Relaxed crystal structures

Zr2Co (I4/mcm), no spin, relaxed in r2SCAN:
{"group": "I4/mcm", "cell": {"a": 6.294, "c": 5.566}, "sites": [["Zr", "8h", 0.1751, 0.6751, 0], ["Co", "4a", 0, 0, 0.25]]}

Zr4CrSi3 (I4/mcm), relaxed in r2SCAN:
{"group": "I4/mcm", "cell": {"a": 10.457, "c": 5.18}, "sites": [["Zr", "16k", 0.0828, 0.217, 0], ["Cr", "4b", 0, 0.5, 0.25], ["Si", "4a", 0, 0, 0.25], ["Si", "8h", 0.1503, 0.6503, 0]]}

Zr4MoSi3 (I4/mcm), relaxed in r2SCAN:
{"group": "I4/mcm", "cell": {"a": 10.447, "c": 5.232}, "sites": [["Zr", "16k", 0.0811, 0.2186, 0], ["Mo", "4b", 0, 0.5, 0.25], ["Si", "4a", 0, 0, 0.25], ["Si", "8h", 0.1521, 0.6521, 0]]}

Zr4MoBeSi2 (I4/mcm), relaxed in r2SCAN:
{"group": "I4/mcm", "cell": {"a": 10.37, "c": 5.232}, "sites": [["Zr", "16k", 0.0822, 0.217, 0], ["Mo", "4b", 0, 0.5, 0.25], ["Be", "4a", 0, 0, 0.25], ["Si", "8h", 0.1515, 0.6515, 0]]}

Zr4MoCoSi2 (I4/mcm), relaxed in r2SCAN:
{"group": "I4/mcm", "cell": {"a": 10.379, "c": 5.228}, "sites": [["Zr", "16k", 0.0815, 0.214, 0], ["Mo", "4b", 0, 0.5, 0.25], ["Co", "4a", 0, 0, 0.25], ["Si", "8h", 0.1511, 0.6511, 0]]}

Zr2RhPd (P4/mmm), relaxed in r2SCAN:
{"group": "P4/mmm", "cell": {"a": 4.792, "c": 3.152}, "sites": [["Zr", "2e", 0, 0.5, 0.5], ["Rh", "1a", 0, 0, 0], ["Pd", "1c", 0.5, 0.5, 0]]}
